Relaxed surfaces of Si2N2O (Ima2)

Miller indices refer to the conventional cell with roughly a = 17.7 Å, b = 5.4 Å, c = 4.8 Å. A slab's termination, or an adsorbate's site, needn't be the most stable one. Unless it was free, the lattice is the bulk crystal's, which may come from another functional.

A (110) slab (16 N, 8 O and 16 Si atoms), relaxed in r2SCAN with the first 18 atoms held:
40
Lattice="4.839 0 0 2.4195 9.244 0 0 0 22.8484" pbc="T T F"
N 1.93 3.037 9.318
O 4.797 4.991 9.33
N 4.357 7.681 9.312
Si 5.088 3.391 9.388
N 6.776 8.074 10.597
O 2.404 0.79 10.709
Si 2.673 2.389 10.734
Si 5.093 8.435 10.683
N 4.357 2.75 10.82
Si 2.668 7.433 12.029
N 1.937 3.143 12.105
O 2.378 5.833 12.087
N 4.349 7.787 12.099
Si 5.093 2.892 12.378
Si 2.668 4.474 12.933
N 4.349 4.22 13.189
O 4.824 1.58 13.293
N 6.769 8.184 13.396
O 2.338 4.165 6.894
N 4.358 6.151 6.903
N 1.943 1.446 6.952
Si 2.877 5.627 7.215
Si 0.471 1.274 7.566
Si 2.628 2.751 7.719
N 4.328 2.577 8.035
O 7.136 9.149 8.103
N 1.926 6.543 8.253
Si 5.057 6.342 8.4
Si 2.676 7.873 9.055
Si 5.099 7.886 13.655
Si 0.214 0.272 14.269
N 1.896 4.531 14.51
O 4.838 6.537 14.51
N 4.333 9.225 14.501
Si 5.039 4.92 14.644
Si 2.834 0.896 15.56
Si 2.858 3.758 15.667
N 4.375 0.535 15.768
N 4.338 4.262 16.021
O 2.228 2.311 16.073

A (010) slab (32 N, 16 O and 32 Si atoms), relaxed in r2SCAN:
80
Lattice="4.839 0 0 0 17.6804 0 0 0 23.1858" pbc="T T F"
N 4.319 11.521 6.833
N 4.319 14.999 6.833
N 1.978 1.797 6.872
N 1.978 7.043 6.872
O 2.116 13.26 6.909
Si 2.798 11.822 7.213
Si 2.798 14.699 7.213
Si 0.526 1.391 7.418
Si 0.526 7.449 7.418
O 4.824 8.943 7.485
O 4.824 17.578 7.485
O 2.536 4.42 7.623
Si 2.674 2.842 7.976
Si 2.674 5.998 7.976
Si 0.175 10.502 7.95
Si 0.175 16.019 7.95
N 4.355 2.472 8.245
N 4.355 6.368 8.245
N 1.869 10.815 8.211
N 1.869 15.705 8.211
N 1.938 2.605 9.583
N 1.938 6.236 9.583
N 4.313 10.692 9.552
N 4.313 15.828 9.552
Si 2.635 10.353 9.734
Si 2.635 16.168 9.734
Si 0.253 2.886 9.764
Si 0.253 5.955 9.764
O 2.366 0.023 10.159
O 4.738 4.42 10.155
O 2.366 8.817 10.159
O 4.765 13.26 10.356
Si 2.665 1.538 10.714
Si 2.665 7.302 10.714
Si 0.202 11.699 10.747
Si 0.202 14.822 10.747
N 4.357 1.82 10.927
N 4.357 7.02 10.927
N 1.884 11.371 10.911
N 1.884 15.149 10.911
N 1.937 1.82 12.259
N 1.937 7.02 12.259
N 4.304 11.371 12.274
N 4.304 15.149 12.274
Si 2.622 11.699 12.439
Si 2.622 14.822 12.439
Si 0.246 1.538 12.471
Si 0.246 7.302 12.471
O 2.346 13.26 12.83
O 4.786 0.023 13.027
O 2.319 4.42 13.031
O 4.786 8.817 13.027
Si 2.672 2.886 13.421
Si 2.672 5.955 13.421
Si 0.216 10.353 13.452
Si 0.216 16.168 13.452
N 4.357 2.605 13.603
N 4.357 6.236 13.603
N 1.893 10.692 13.634
N 1.893 15.828 13.634
N 1.935 2.472 14.941
N 1.935 6.368 14.941
N 4.289 10.815 14.975
N 4.289 15.705 14.975
Si 0.255 2.842 15.21
Si 0.255 5.998 15.21
Si 2.595 10.502 15.236
Si 2.595 16.019 15.236
O 0.117 4.42 15.562
O 2.405 8.943 15.7
O 2.405 17.578 15.7
Si 2.945 1.391 15.768
Si 2.945 7.449 15.768
Si 0.379 11.822 15.973
Si 0.379 14.699 15.973
N 4.398 1.797 16.314
N 4.398 7.043 16.314
O 4.536 13.26 16.277
N 1.9 11.521 16.353
N 1.9 14.999 16.353

A (310) slab (48 N, 24 O and 48 Si atoms), relaxed in r2SCAN with the first 42 atoms held:
120
Lattice="9.6781 0 0 2.4195 11.9947 0 0 0 25.6698" pbc="T T F"
O 4.824 3.653 10.843
O 9.663 3.653 10.843
N 1.93 0.398 11.074
N 6.769 0.398 11.074
Si 0.249 0.048 11.164
Si 5.088 0.048 11.164
O 2.378 10.625 11.906
O 7.217 10.625 11.906
N 4.349 1.315 12.074
N 9.188 1.315 12.074
N 4.357 7.296 12.091
N 9.196 7.296 12.091
Si 5.093 2.864 12.234
Si 9.932 2.864 12.234
Si 2.673 6.933 12.169
Si 7.513 6.933 12.169
Si 2.668 1.196 12.415
Si 7.507 1.196 12.415
N 1.937 2.755 12.589
N 6.776 2.755 12.589
O 2.404 5.479 12.835
O 7.243 5.479 12.835
N 1.937 8.204 13.081
N 6.776 8.204 13.081
Si 2.668 9.763 13.255
Si 7.507 9.763 13.255
Si 5.093 8.095 13.436
Si 9.932 8.095 13.436
Si 2.673 4.025 13.501
Si 7.513 4.025 13.501
N 4.357 3.663 13.579
N 9.196 3.663 13.579
N 4.349 9.644 13.596
N 9.188 9.644 13.596
O 2.378 0.334 13.764
O 7.217 0.334 13.764
Si 5.088 10.91 14.506
Si 9.927 10.91 14.506
N 6.769 10.56 14.595
N 11.608 10.56 14.595
O 4.824 7.306 14.827
O 9.663 7.306 14.827
O 4.595 0.197 6.889
N 4.339 8.628 7.069
N 9.193 8.568 7.094
Si 2.838 8.326 7.499
Si 7.663 8.357 7.527
O 2.244 6.917 7.93
O 7.079 6.913 7.92
N 6.761 9.656 8.039
N 11.543 9.656 7.954
Si 7.442 11.335 8.079
N 4.37 3.493 8.164
N 9.203 3.478 8.167
Si 5.102 9.429 8.312
Si 9.815 9.479 8.327
N 9.147 11.057 8.549
Si 2.855 3.185 8.552
Si 7.681 3.205 8.57
Si 2.696 10.951 8.579
N 4.336 11.019 8.628
O 2.229 1.732 8.76
O 7.102 1.739 8.766
N 1.916 4.491 9.082
N 6.756 4.504 9.099
Si 2.657 6.039 9.286
Si 7.494 6.06 9.274
Si 5.049 4.373 9.385
Si 9.889 4.376 9.382
Si 2.696 0.331 9.502
Si 7.411 0.293 9.481
N 4.339 5.968 9.589
N 9.181 5.977 9.583
N 6.764 11.971 9.622
N 11.559 11.972 9.603
O 4.837 8.664 9.763
O 9.751 8.7 9.789
Si 5.083 7.235 10.509
Si 9.924 7.246 10.507
N 1.931 6.871 10.609
N 6.768 6.88 10.608
N 1.933 4.079 15.061
N 6.767 4.088 15.062
Si 5.083 3.729 15.161
Si 9.924 3.707 15.163
O 4.835 2.302 15.911
O 9.752 2.251 15.876
N 9.184 10.984 16.048
N 4.341 4.998 16.087
N 9.178 4.974 16.082
N 4.3 10.979 16.068
Si 7.535 10.627 16.166
Si 2.572 10.666 16.191
Si 5.055 6.593 16.291
Si 9.882 6.575 16.282
Si 2.658 4.91 16.381
Si 7.492 4.909 16.399
N 1.914 6.454 16.573
N 6.758 6.468 16.587
O 2.256 9.22 16.9
O 7.073 9.226 16.912
N 6.756 11.936 17.041
Si 2.696 0.006 17.091
Si 2.839 7.756 17.1
Si 7.697 7.771 17.118
N 11.566 11.895 17.122
Si 9.815 1.478 17.342
Si 5.102 1.532 17.359
N 4.362 7.489 17.503
N 9.212 7.458 17.505
N 6.761 1.305 17.629
Si 9.86 11.619 17.59
N 1.864 1.299 17.717
O 2.245 4.038 17.74
O 7.077 4.049 17.75
Si 7.664 2.605 18.139
Si 2.837 2.629 18.174
N 4.338 2.327 18.606
N 9.194 2.394 18.571
O 9.431 10.763 18.781

A (100) slab (16 N, 8 O and 16 Si atoms), relaxed in r2SCAN:
40
Lattice="4.839 0 0 0 5.4046 0 0 0 31.4004" pbc="T T F"
O 4.733 0.084 6.764
Si 0.193 0.468 8.199
Si 2.702 2.107 8.708
N 4.342 2.056 8.745
N 1.882 0.686 8.751
N 1.896 3.42 9.32
N 4.349 4.791 9.457
Si 0.22 3.275 9.721
Si 2.679 4.916 9.716
O 0.022 2.801 11.27
O 2.351 5.251 11.278
Si 0.275 3.197 12.826
Si 2.685 4.884 12.827
N 4.368 4.723 13.138
N 1.952 3.361 13.161
N 1.96 0.667 13.854
N 4.378 2.012 13.852
Si 0.276 0.48 14.171
Si 2.697 2.195 14.185
O 2.432 2.68 15.71
O 0.012 5.383 15.691
Si 2.695 3.182 17.23
Si 0.277 4.898 17.215
N 4.379 3.369 17.546
N 1.959 4.714 17.548
N 4.371 0.659 18.24
N 1.948 2.02 18.263
Si 2.694 0.495 18.575
Si 0.266 2.182 18.574
O 2.442 0.099 20.131
O 4.77 2.549 20.123
Si 2.639 0.572 21.68
Si 0.26 2.214 21.684
N 1.929 2.089 21.943
N 4.315 0.717 22.081
N 4.301 3.388 22.65
Si 0.283 4.809 22.693
N 1.922 4.759 22.655
Si 2.612 3.171 23.202
O 2.314 2.786 24.637
